Relaxed crystal structures

KLaWO5 (P212121), relaxed in r2SCAN:
{"group": "P2_12_12_1", "cell": {"a": 11.882, "b": 3.973, "c": 11.739}, "sites": [["K", "4a", 0.0961, 0.2512, 0.4406], ["La", "4a", 0.1139, 0.2414, 0.8118], ["W", "4a", 0.1904, 0.3102, 0.1212], ["O", "4a", 0.494, 0.2549, 0.3437], ["O", "4a", 0.2619, 0.2503, 0.2591], ["O", "4a", 0.2525, 0.2493, 0.9826], ["O", "4a", 0.5438, 0.2416, 0.8853], ["O", "4a", 0.2947, 0.2371, 0.6279]]}

KLaTeO5 (Pnma), relaxed in r2SCAN:
{"group": "Pnma", "cell": {"a": 12.027, "b": 3.92, "c": 11.904}, "sites": [["K", "4c", 0.0963, 0.25, 0.1948], ["La", "4c", 0.1155, 0.25, 0.5577], ["Te", "4c", 0.1887, 0.25, 0.8709], ["O", "4c", 0.0393, 0.25, 0.864], ["O", "4c", 0.2494, 0.25, 0.7294], ["O", "4c", 0.2557, 0.25, 0.0116], ["O", "4c", 0.2808, 0.25, 0.3827], ["O", "4c", 0.4897, 0.25, 0.0917]]}

TlLaGe2O6 (C2/c), relaxed in r2SCAN:
{"group": "C2/c", "cell": {"a": 10.859, "b": 10.705, "c": 5.616, "beta": 100.39}, "sites": [["Tl", "4e", 0, 0.3326, 0.25], ["La", "4e", 0, 0.8772, 0.25], ["Ge", "8f", 0.2809, 0.082, 0.2089], ["O", "8f", 0.1199, 0.0629, 0.1435], ["O", "8f", 0.346, 0.2276, 0.2619], ["O", "8f", 0.3464, 0.0113, -0.0313]]}

TlLaSi2O6 (C2/c), relaxed in r2SCAN:
{"group": "C2/c", "cell": {"a": 10.504, "b": 10.643, "c": 5.311, "beta": 98.48}, "sites": [["Tl", "4e", 0, 0.3332, 0.25], ["La", "4e", 0, 0.8729, 0.25], ["Si", "8f", 0.2795, 0.0792, 0.2125], ["O", "8f", 0.1244, 0.0701, 0.1619], ["O", "8f", 0.3466, 0.2137, 0.2539], ["O", "8f", 0.3333, 0.0081, -0.0318]]}

Tl6La4TiTa4O21 (P4/m), relaxed in r2SCAN:
{"group": "P4/m", "cell": {"a": 13.238, "c": 3.856}, "sites": [["Ti", "1a", 0, 0, 0], ["Ta", "4j", 0.2874, 0.1274, 0], ["La", "4k", 0.211, 0.9237, 0.5], ["Tl", "4k", 0.3272, 0.6243, 0.5], ["Tl", "2f", 0, 0.5, 0.5], ["O", "1b", 0, 0, 0.5], ["O", "4j", 0.145, 0.0317, 0], ["O", "4k", 0.261, 0.1187, 0.5], ["O", "4j", 0.403, 0.21, 0], ["O", "4j", 0.3418, 0.9936, 0], ["O", "4j", 0.1865, 0.2371, 0]]}

Tl2Pb4La4Ti5O21 (P4/m), relaxed in r2SCAN:
{"group": "P4/m", "cell": {"a": 12.162, "c": 3.684}, "sites": [["Ti", "1a", 0, 0, 0], ["Ti", "4j", 0.3023, 0.18, 0], ["La", "4k", 0.2241, 0.9425, 0.5], ["Pb", "4k", 0.4215, 0.7093, 0.5], ["Tl", "2f", 0, 0.5, 0.5], ["O", "1b", 0, 0, 0.5], ["O", "4j", 0.1195, 0.1062, 0], ["O", "4k", 0.2631, 0.1793, 0.5], ["O", "4j", 0.4374, 0.2418, 0], ["O", "4j", 0.332, 0.0275, 0], ["O", "4j", 0.2068, 0.3258, 0]]}

Cs3TlLa4Ta4WO21 (Pm), relaxed in PBEsol:
{"group": "Pm", "cell": {"a": 12.547, "b": 3.831, "c": 12.712, "beta": 89.94}, "sites": [["Ta", "1a", 0, 0, 0], ["W", "1a", 0.2269, 0, 0.2386], ["Ta", "1a", 0.7558, 0, 0.2249], ["Ta", "1a", 0.7719, 0, 0.7589], ["Ta", "1a", 0.2428, 0, 0.769], ["La", "1b", 0.2522, 0.5, 0.9898], ["La", "1b", -0.0012, 0.5, 0.2405], ["La", "1b", 0.7395, 0.5, 0.0016], ["La", "1b", 0.9973, 0.5, 0.7386], ["Tl", "1b", 0.5217, 0.5, 0.2444], ["Cs", "1b", 0.5027, 0.5, 0.7578], ["Cs", "1b", 0.2493, 0.5, 0.4993], ["Cs", "1b", 0.7522, 0.5, 0.4987], ["O", "1b", 0.0077, 0.5, 0.023], ["O", "1a", 0.0774, 0, 0.1441], ["O", "1a", 0.8593, 0, 0.0702], ["O", "1a", 0.9341, 0, 0.8639], ["O", "1a", 0.1391, 0, 0.9301], ["O", "1b", 0.21, 0.5, 0.2226], ["O", "1b", 0.7826, 0.5, 0.1994], ["O", "1b", 0.8001, 0.5, 0.7881], ["O", "1b", 0.2129, 0.5, 0.7962], ["O", "1a", 0.3395, 0, 0.3221], ["O", "1a", 0.6602, 0, 0.3345], ["O", "1a", 0.6617, 0, 0.6672], ["O", "1a", 0.3355, 0, 0.6596], ["O", "1a", 0.292, 0, 0.1044], ["O", "1a", 0.8949, 0, 0.2968], ["O", "1a", 0.6962, 0, 0.8957], ["O", "1a", 0.1052, 0, 0.6941], ["O", "1a", 0.1185, 0, 0.339], ["O", "1a", 0.6528, 0, 0.1103], ["O", "1a", 0.8898, 0, 0.6595], ["O", "1a", 0.341, 0, 0.8878]]}

Rb3PbLa4Ta5O21 (Pm), relaxed in PBEsol:
{"group": "Pm", "cell": {"a": 12.242, "b": 3.821, "c": 12.491, "beta": 87.81}, "sites": [["Ta", "1a", 0, 0, 0], ["Ta", "1a", 0.242, 0, 0.2356], ["Ta", "1a", 0.7596, 0, 0.2557], ["Ta", "1a", 0.7371, 0, 0.7798], ["Ta", "1a", 0.2296, 0, 0.7615], ["La", "1b", 0.2577, 0.5, -0.0072], ["La", "1b", 0.0106, 0.5, 0.2647], ["La", "1b", 0.7313, 0.5, 0.0291], ["La", "1b", -0.0323, 0.5, 0.7502], ["Pb", "1b", 0.4532, 0.5, 0.7483], ["Rb", "1b", 0.5107, 0.5, 0.2723], ["Rb", "1b", 0.254, 0.5, 0.488], ["Rb", "1b", 0.7264, 0.5, 0.5271], ["O", "1b", 0.0153, 0.5, -0.0215], ["O", "1a", 0.0764, 0, 0.134], ["O", "1a", 0.8628, 0, 0.0797], ["O", "1a", 0.918, 0, 0.8642], ["O", "1a", 0.1528, 0, 0.919], ["O", "1b", 0.213, 0.5, 0.2078], ["O", "1b", 0.7882, 0.5, 0.2235], ["O", "1b", 0.7684, 0.5, 0.8034], ["O", "1b", 0.2278, 0.5, 0.7876], ["O", "1a", 0.3548, 0, 0.3258], ["O", "1a", 0.669, 0, 0.374], ["O", "1a", 0.6118, 0, 0.7027], ["O", "1a", 0.3303, 0, 0.6442], ["O", "1a", 0.313, 0, 0.0907], ["O", "1a", 0.9044, 0, 0.3169], ["O", "1a", 0.6812, 0, 0.9272], ["O", "1a", 0.0912, 0, 0.6958], ["O", "1a", 0.123, 0, 0.3424], ["O", "1a", 0.6528, 0, 0.1446], ["O", "1a", 0.8523, 0, 0.6679], ["O", "1a", 0.3663, 0, 0.8582]]}

Cs3PbLa4Ta5O21 (P1), relaxed in r2SCAN:
{"group": "P1", "cell": {"a": 12.408, "b": 3.87, "c": 12.803, "alpha": 90.18, "beta": 88.74, "gamma": 90.3}, "sites": [["Ta", "1a", 0, 0, 0], ["Ta", "1a", 0.2276, 0.0025, 0.2433], ["Ta", "1a", 0.7521, 1.0003, 0.236], ["Ta", "1a", 0.7553, 0.9901, 0.7696], ["Ta", "1a", 0.2355, -0.0027, 0.7805], ["La", "1a", 0.2566, 0.4962, 1.0046], ["La", "1a", -0.0006, 0.502, 0.2586], ["La", "1a", 0.7342, 0.4993, 0.0132], ["La", "1a", 0.9842, 0.4979, 0.7519], ["Pb", "1a", 0.4785, 0.2878, 0.7665], ["Cs", "1a", 0.4929, 0.502, 0.2449], ["Cs", "1a", 0.2455, 0.5092, 0.5062], ["Cs", "1a", 0.7365, 0.499, 0.5085], ["O", "1a", 0.0128, 0.5001, 0.9842], ["O", "1a", 0.0716, 0.0014, 0.1336], ["O", "1a", 0.8622, 0.0001, 0.0699], ["O", "1a", 0.9273, -0.003, 0.8614], ["O", "1a", 0.152, 0.0029, 0.9268], ["O", "1a", 0.2033, 0.5016, 0.2155], ["O", "1a", 0.7806, 0.5002, 0.2079], ["O", "1a", 0.7826, 0.494, 0.7937], ["O", "1a", 0.2211, 0.5063, 0.7999], ["O", "1a", 0.3352, 0.0046, 0.3361], ["O", "1a", 0.6593, 0.9996, 0.3463], ["O", "1a", 0.6325, -0.0109, 0.6906], ["O", "1a", 0.3454, 0.0237, 0.6744], ["O", "1a", 0.3068, 0.0008, 0.1062], ["O", "1a", 0.8915, 0.0022, 0.305], ["O", "1a", 0.6885, 1.0001, 0.9086], ["O", "1a", 0.1066, 0.0076, 0.7003], ["O", "1a", 0.1063, 0.0001, 0.3401], ["O", "1a", 0.6531, 0.9973, 0.1208], ["O", "1a", 0.8708, 0.9971, 0.6658], ["O", "1a", 0.3604, 0.0402, 0.8845]]}

Cs3PbLa4Ta5O21 (P1), relaxed in r2SCAN:
{"group": "P1", "cell": {"a": 7.67, "b": 12.452, "c": 12.771, "alpha": 90.11, "beta": 89.82, "gamma": 90.02}, "sites": [["Cs", "1a", 0, 0, 0], ["Cs", "1a", -0.0008, 0.2606, 0.2363], ["Cs", "1a", 0.4947, 0.7366, 0.2598], ["Cs", "1a", 0.5004, 1.0009, -0.0475], ["Cs", "1a", 0.5067, 0.0725, 0.2488], ["Cs", "1a", 0.9921, 0.7481, 0.2582], ["Pb", "1a", 0.1086, 0.9716, 0.5196], ["Pb", "1a", 0.5813, 0.9715, 0.5369], ["La", "1a", -0.0001, 0.5147, 0.0055], ["La", "1a", 0.0012, 0.2287, 0.7521], ["La", "1a", 0.0077, 0.4802, 0.5013], ["La", "1a", -0.0035, 0.7298, 0.7736], ["La", "1a", 0.5002, 0.505, -0.0036], ["La", "1a", 0.5046, 0.258, 0.7445], ["La", "1a", 0.5087, 0.4817, 0.4751], ["La", "1a", 0.5002, 0.7715, 0.7557], ["Ta", "1a", 0.2552, 0.7421, 0.996], ["Ta", "1a", 0.2561, 0.2586, 0.9748], ["Ta", "1a", 0.2604, 0.7339, 0.5274], ["Ta", "1a", 0.2507, 0.5053, 0.7442], ["Ta", "1a", 0.2535, 0.2472, 0.5014], ["Ta", "1a", 0.7511, 0.5041, 0.7444], ["Ta", "1a", 0.7466, 0.2592, 0.9744], ["Ta", "1a", 0.7421, 0.7423, 0.9984], ["Ta", "1a", 0.7601, 0.7368, 0.532], ["Ta", "1a", 0.7602, 0.2498, 0.5006], ["O", "1a", -0.0015, 0.7272, 0.9951], ["O", "1a", 0.0013, 0.259, 0.9564], ["O", "1a", 0.0021, 0.522, 0.6964], ["O", "1a", 0.0058, 0.2848, 0.5487], ["O", "1a", 0.308, 0.44, 0.6106], ["O", "1a", 0.3288, 0.8751, 0.6128], ["O", "1a", 0.2674, 0.6156, 0.0827], ["O", "1a", 0.2807, 0.8487, 0.0904], ["O", "1a", 0.2241, 0.8411, 0.4199], ["O", "1a", 0.2417, 0.3997, 0.0408], ["O", "1a", 0.2668, 0.1916, 0.6414], ["O", "1a", 0.2764, 0.6601, 0.673], ["O", "1a", 0.2779, 0.165, 0.0812], ["O", "1a", 0.2069, 0.3731, 0.8101], ["O", "1a", 0.2242, 0.6099, 0.4439], ["O", "1a", 0.2368, 0.819, 0.86], ["O", "1a", 0.2689, 0.1659, 0.8524], ["O", "1a", 0.2347, 0.3721, 0.4124], ["O", "1a", 0.2285, 0.1238, 0.4237], ["O", "1a", 0.1946, 0.5928, 0.8699], ["O", "1a", 0.5066, 0.7027, 0.5175], ["O", "1a", 0.4993, 0.7077, 0.9488], ["O", "1a", 0.5012, 0.305, 0.9371], ["O", "1a", 0.5009, 0.5046, 0.7898], ["O", "1a", 0.5042, 0.2738, 0.504], ["O", "1a", 0.8069, 0.5905, 0.8713], ["O", "1a", 0.7061, 0.8581, 0.6409], ["O", "1a", 0.7436, 0.8473, 0.4319], ["O", "1a", 0.796, 0.6118, 0.4481], ["O", "1a", 0.7747, 0.3784, 0.4141], ["O", "1a", 0.7966, 0.3716, 0.8125], ["O", "1a", 0.7609, 0.8179, 0.8635], ["O", "1a", 0.7864, 0.1386, 0.4125], ["O", "1a", 0.725, 0.6525, 0.6742], ["O", "1a", 0.7334, 0.1655, 0.8523], ["O", "1a", 0.7244, 0.165, 0.0805], ["O", "1a", 0.7376, 0.1867, 0.6393], ["O", "1a", 0.7588, 0.3995, 0.0419], ["O", "1a", 0.7163, 0.8488, 0.0931], ["O", "1a", 0.7283, 0.6151, 0.0842], ["O", "1a", 0.6974, 0.4326, 0.6136], ["O", "1a", 1.0085, 0.7497, 0.574]]}

Rb3PbLa4Ta5O21 (P21/m), relaxed in r2SCAN:
{"group": "P2_1/m", "cell": {"a": 12.016, "b": 7.629, "c": 12.386, "beta": 90.87}, "sites": [["Ta", "2a", 0, 0, 0], ["Ta", "4f", 0.2457, 0.0059, 0.2413], ["Ta", "4f", 0.7485, 0.0064, 0.238], ["La", "2e", 0.0017, 0.25, 0.259], ["La", "2e", 0.7462, 0.25, -0.0032], ["La", "2e", 1.0024, 0.25, 0.7525], ["La", "2e", 0.2735, 0.25, -0.0069], ["Pb", "2e", 0.5004, 0.25, 0.2623], ["Rb", "2e", 0.5043, 0.25, 0.7512], ["Rb", "2e", 0.2518, 0.25, 0.5058], ["Rb", "2e", 0.7582, 0.25, 0.506], ["O", "2e", 0.9901, 0.25, 0.0535], ["O", "2e", 0.2052, 0.25, 0.1924], ["O", "2e", 0.7524, 0.25, 0.7467], ["O", "2e", 0.7955, 0.25, 0.1973], ["O", "2e", 0.2566, 0.25, 0.76], ["O", "4f", 0.1042, 0.9397, 0.1184], ["O", "4f", 0.8763, 0.939, 0.0961], ["O", "4f", 0.1174, 0.0136, 0.3342], ["O", "4f", 0.3621, 0.0544, 0.3362], ["O", "4f", 0.3284, 0.9911, 0.1074], ["O", "4f", 0.8882, 0.9981, 0.3207], ["O", "4f", 0.6431, 0.0528, 0.3408], ["O", "4f", 0.6557, 0.008, 0.11]]}

Rb3PbLa4Ta5O21 (P21/m), relaxed in r2SCAN:
{"group": "P2_1/m", "cell": {"a": 12.05, "b": 7.627, "c": 13.66, "beta": 115.27}, "sites": [["Ta", "2a", 0, 0, 0], ["Ta", "4f", 0.3645, 0.0073, 0.2422], ["Ta", "4f", 0.8658, 0.0051, 0.2374], ["La", "2e", 0.1287, 0.25, 0.2549], ["La", "2e", 0.7538, 0.25, 1.0024], ["La", "2e", 0.8559, 0.25, 0.7323], ["La", "2e", 0.2758, 0.25, 0.9919], ["Pb", "2e", 0.6419, 0.25, 0.265], ["Rb", "2e", 0.3911, 0.25, 0.7631], ["Rb", "2e", 0.4844, 0.25, 0.502], ["Rb", "2e", 0.0194, 0.25, 0.5072], ["O", "2e", 0.0089, 0.25, 0.0497], ["O", "2e", 0.3014, 0.25, 0.1905], ["O", "2e", 0.638, 0.25, 0.7446], ["O", "2e", 0.898, 0.25, 0.2018], ["O", "2e", 0.1497, 0.25, 0.7671], ["O", "4f", 0.1535, 0.9468, 0.1287], ["O", "4f", 0.9034, 0.9486, 0.0829], ["O", "4f", 0.2873, 0.0247, 0.3409], ["O", "4f", 0.5266, 0.0481, 0.3328], ["O", "4f", 0.3733, 0.9853, 0.104], ["O", "4f", 0.0447, 0.9906, 0.3158], ["O", "4f", 0.819, 0.0521, 0.3472], ["O", "4f", 0.7057, 0.0235, 0.1174]]}

Rb3La4BiTiTa4O21 (P21/m), relaxed in PBEsol:
{"group": "P2_1/m", "cell": {"a": 12.032, "b": 7.606, "c": 13.155, "beta": 112.49}, "sites": [["Ti", "2a", 0, 0, 0], ["Ta", "4f", 0.3681, 0.0073, 0.2376], ["Ta", "4f", 0.8782, 0.0015, 0.2394], ["La", "2e", 0.1303, 0.25, 0.2434], ["La", "2e", 0.7726, 0.25, 0.0059], ["La", "2e", 0.8432, 0.25, 0.7286], ["La", "2e", 0.2599, 0.25, 0.9937], ["Bi", "2e", 0.6765, 0.25, 0.263], ["Rb", "2e", 0.4072, 0.25, 0.7943], ["Rb", "2e", 0.4703, 0.25, 0.5011], ["Rb", "2e", 0.0318, 0.25, 0.5044], ["O", "2e", 0.012, 0.25, 0.0437], ["O", "2e", 0.3058, 0.25, 0.1886], ["O", "2e", 0.6433, 0.25, 0.7555], ["O", "2e", 0.9161, 0.25, 0.211], ["O", "2e", 0.1641, 0.25, 0.7721], ["O", "4f", 0.1464, 0.9534, 0.1268], ["O", "4f", 0.897, 0.9615, 0.0874], ["O", "4f", 0.2886, 0.0265, 0.3399], ["O", "4f", 0.5271, 0.0378, 0.3217], ["O", "4f", 0.362, 0.9884, 0.0883], ["O", "4f", 0.0473, 0.978, 0.3205], ["O", "4f", 0.8302, 0.0629, 0.3565], ["O", "4f", 0.7083, 0.0653, 0.1396]]}

Rb2TlBaLa4Ta5O21 (C2/m), relaxed in PBEsol:
{"group": "C2/m", "cell": {"a": 27.259, "b": 7.634, "c": 12.259, "beta": 117.35}, "sites": [["Ta", "4e", 0.25, 0.25, 0], ["Ta", "8j", 0.3739, 0.2457, 0.3618], ["Ta", "8j", 0.3701, 0.2453, 0.8735], ["La", "4i", 0.3791, 0, 0.1342], ["La", "4i", 0.2482, 0, 0.7546], ["La", "4i", 0.1257, 0, 0.8883], ["La", "4i", 0.248, 0, 0.2702], ["Tl", "4i", 0.3771, 0, 0.6247], ["Rb", "4i", 0.129, 0, 0.3868], ["Ba", "2b", 0, 0.5, 0], ["Ba", "2d", 0, 0.5, 0.5], ["Rb", "2a", 0, 0, 0], ["Rb", "2c", 0, 0, 0.5], ["O", "4i", 0.2749, 0, 0.0069], ["O", "4i", 0.3451, 0, 0.3027], ["O", "4i", 0.1182, 0, 0.6457], ["O", "4i", 0.3488, 0, 0.8926], ["O", "4i", 0.1259, 0, 0.111], ["O", "8j", 0.3146, 0.3028, 0.1575], ["O", "8j", 0.2954, 0.3113, 0.9185], ["O", "8j", 0.425, 0.206, 0.2957], ["O", "8j", 0.4231, 0.2095, 0.524], ["O", "8j", 0.3041, 0.273, 0.3708], ["O", "8j", 0.4105, 0.2433, 0.0557], ["O", "8j", 0.4283, 0.2105, 0.8392], ["O", "8j", 0.3074, 0.2578, 0.7152]]}
